Relaxed surfaces of NbN3Zr2 (P-3m1)

Miller indices refer to the conventional cell with roughly a = 3.2 Å, c = 7.8 Å. A slab's termination, or an adsorbate's site, needn't be the most stable one. Unless it was free, the lattice is the bulk crystal's, which may come from another functional.

A (01-12) slab (15 N, 5 Nb and 10 Zr atoms), relaxed in PBEsol with the first 6 atoms held:
30
Lattice="3.1804 0 0 0 9.5158 0 0 0 24.0432" pbc="T T F"
N 0 0.051 11.992
Nb 1.59 1.594 12.022
Zr 1.59 4.731 12.047
N 0 6.352 12.022
Zr 1.59 7.974 11.996
N 0 3.138 12.051
N 0 6.402 7.415
N 0 9.442 7.426
N 0 3.148 7.463
Zr 1.59 1.51 7.646
Zr 1.59 4.79 7.611
Nb 1.59 7.94 7.736
N 1.59 1.539 9.798
Zr 0 3.137 9.792
N 1.59 4.742 9.775
Zr 0 6.351 9.757
N 1.59 7.961 9.798
Nb 0 9.51 9.753
N 1.59 1.65 14.245
N 1.59 4.743 14.246
Zr 0 0.052 14.251
Nb 0 3.194 14.29
Zr 0 6.354 14.286
N 1.59 7.963 14.268
Nb 1.59 4.765 16.307
Zr 1.59 1.679 16.397
Zr 1.59 7.914 16.433
N 0 0.041 16.58
N 0 3.263 16.617
N 0 6.303 16.628

A (01-13) slab (18 N, 6 Nb and 12 Zr atoms), relaxed in PBEsol with the first 14 atoms held:
36
Lattice="3.1804 0 0 -1.5902 11.335 0 0 0 26.036" pbc="T T F"
N 1.59 5.535 10.994
Nb 0 4.016 11.271
N 1.59 2.496 11.548
Zr 0 0.937 11.867
N 0 10.687 12.214
Zr 1.59 9.103 12.56
N 0 7.543 12.88
Nb 1.59 6.024 13.156
N 0 4.504 13.433
Zr 1.59 2.945 13.753
N 0 1.36 14.099
Zr 0 11.111 14.445
N 1.59 9.551 14.765
Nb 0 8.031 15.042
N 0 9.771 7.673
Nb 1.59 11.18 7.792
Zr 1.59 8.27 8.211
N 0 6.653 8.418
N 0 3.551 8.95
Zr 1.59 5.099 8.874
Nb 1.59 2.193 9.464
N 0 0.565 9.675
Zr 0 10.272 9.995
N 1.59 8.658 10.353
Zr 0 7.09 10.685
N 1.59 6.524 15.319
Zr 0 4.972 15.613
N 1.59 3.355 16.027
Zr 0 1.678 16.51
N 1.59 0.139 16.718
Nb 1.59 9.963 16.754
N 0 8.559 17.332
Zr 1.59 7.006 17.411
N 0 5.512 17.876
Zr 1.59 3.849 18.12
N 0 2.574 18.374

A (01-13) slab (36 N, 12 Nb and 24 Zr atoms), relaxed in PBEsol with the first 26 atoms held:
72
Lattice="3.1804 0 0 0 22.6701 0 0 0 26.3126" pbc="T T F"
Nb 0 4.016 11.271
Nb 1.59 15.351 11.271
N 1.59 2.496 11.548
N 0 13.832 11.548
Zr 0 0.937 11.867
Zr 1.59 12.272 11.867
N 0 10.687 12.214
N 1.59 22.022 12.214
Zr 1.59 9.103 12.56
Zr 0 20.438 12.56
N 0 7.543 12.88
N 1.59 18.878 12.88
Nb 1.59 6.024 13.156
Nb 0 17.359 13.156
N 0 4.504 13.433
N 1.59 15.839 13.433
Zr 1.59 2.945 13.753
Zr 0 14.28 13.753
N 0 1.36 14.099
N 1.59 12.695 14.099
Zr 0 11.111 14.445
Zr 1.59 22.446 14.445
N 1.59 9.551 14.765
N 0 20.886 14.765
Nb 0 8.031 15.042
Nb 1.59 19.367 15.042
N 1.59 21.086 7.679
Nb 0 22.488 7.797
N 0 9.494 7.939
Zr 1.59 8.21 8.191
Zr 0 19.581 8.219
N 0 6.566 8.445
N 1.59 17.961 8.409
Zr 1.59 5.05 8.896
Zr 0 16.43 8.88
N 0 3.508 8.962
N 1.59 14.869 8.963
Nb 1.59 2.156 9.479
Nb 0 13.471 9.546
N 1.59 11.941 9.605
N 0 0.54 9.675
Zr 0 10.387 9.791
Zr 1.59 21.594 10.002
N 1.59 8.713 10.285
N 0 19.98 10.353
Zr 0 7.094 10.695
Zr 1.59 18.407 10.698
N 1.59 5.535 10.994
N 0 16.861 10.993
N 1.59 6.522 15.32
N 0 17.847 15.319
Zr 0 4.975 15.615
Zr 1.59 16.288 15.618
N 1.59 3.403 15.96
N 0 14.67 16.028
Zr 0 1.789 16.31
Zr 1.59 12.996 16.521
N 1.59 0.172 16.638
N 0 11.441 16.708
Nb 1.59 9.912 16.767
Nb 0 21.226 16.833
N 0 8.513 17.35
Zr 1.59 6.952 17.432
Zr 0 18.332 17.416
N 1.59 19.874 17.351
N 0 5.422 17.904
N 1.59 16.816 17.868
Zr 1.59 3.801 18.094
Zr 0 15.172 18.121
N 1.59 13.889 18.374
Nb 1.59 0.895 18.516
N 0 2.296 18.634

A (01-11) slab (30 N, 10 Nb and 20 Zr atoms), relaxed in PBEsol with the first 22 atoms held:
60
Lattice="6.3609 0 0 -1.5902 8.2336 0 0 0 27.9783" pbc="T T F"
N 0 2.399 11.843
N 3.18 2.399 11.843
Zr 1.59 3.932 12.273
Zr 4.771 3.932 12.273
N 0 5.499 12.691
N 3.18 5.499 12.691
Zr 1.59 7.066 13.109
Zr 4.771 7.066 13.109
N 1.59 0.366 13.539
N 4.771 0.366 13.539
Nb 0 1.843 13.989
Nb 3.18 1.843 13.989
N 1.59 3.32 14.439
N 4.771 3.32 14.439
Zr 0 4.853 14.869
Zr 3.18 4.853 14.869
N 1.59 6.42 15.287
N 4.771 6.42 15.287
Zr 0 7.987 15.705
Zr 3.18 7.987 15.705
N 0 1.287 16.135
N 3.18 1.287 16.135
N 0.001 4.029 7.623
Zr 1.534 5.348 8.04
Zr 4.834 5.356 8.039
N 0.007 6.862 8.348
N 3.183 6.877 8.303
Nb 6.313 0.005 9.042
Nb 1.636 8.226 9.044
N 4.767 1.501 9.125
N 1.588 1.462 9.215
Zr -0.002 2.985 9.459
Zr 3.185 2.912 9.706
N 1.587 4.56 10.046
N 4.775 4.566 10.038
Zr 3.18 6.115 10.538
Zr 0.004 6.118 10.563
N 1.577 7.675 11.009
N 4.782 7.66 10.998
Nb 1.562 0.949 11.442
Nb 4.791 0.931 11.379
Nb 1.618 2.736 16.536
Nb 4.751 2.754 16.6
N 0.013 4.245 16.969
N 3.169 4.259 16.98
Zr 1.586 5.801 17.416
Zr 4.771 5.804 17.44
N 0.003 7.359 17.933
N 3.176 7.353 17.941
Zr -0.005 0.773 18.272
Zr 3.183 0.701 18.519
N 1.593 2.223 18.763
N 4.774 2.184 18.853
Nb -0.046 3.693 18.934
Nb 3.229 3.681 18.936
N 1.584 5.057 19.63
N 4.768 5.042 19.675
Zr 0.056 6.571 19.938
Zr 3.118 6.563 19.94
N 1.589 7.89 20.355

A (01-11) slab (15 N, 5 Nb and 10 Zr atoms), relaxed in PBEsol with the first 12 atoms held:
30
Lattice="3.1804 0 0 -1.5902 8.2336 0 0 0 27.5604" pbc="T T F"
N 0 2.399 11.425
Zr 1.59 3.932 11.855
N 0 5.499 12.273
Zr 1.59 7.066 12.691
N 1.59 0.366 13.121
Nb 0 1.843 13.571
N 1.59 3.32 14.021
Zr 0 4.853 14.451
N 1.59 6.42 14.869
Zr 0 7.987 15.287
N 0 1.287 15.717
Nb 1.59 2.764 16.167
Zr 1.589 5.427 7.667
N 0 6.86 7.868
Nb 1.59 8.207 8.614
N 1.59 1.464 8.735
Zr 0 2.902 9.257
N 1.59 4.539 9.633
Zr 0 6.1 10.116
N 1.59 7.666 10.587
Nb 1.59 0.942 11.006
N 0 4.254 16.549
Zr 1.59 5.772 16.998
N 0 7.326 17.52
Zr 0 0.696 18.08
N 1.59 2.195 18.367
Nb 0 3.666 18.505
N 1.59 5.031 19.188
Zr 0 6.649 19.575
N 1.59 7.919 19.882
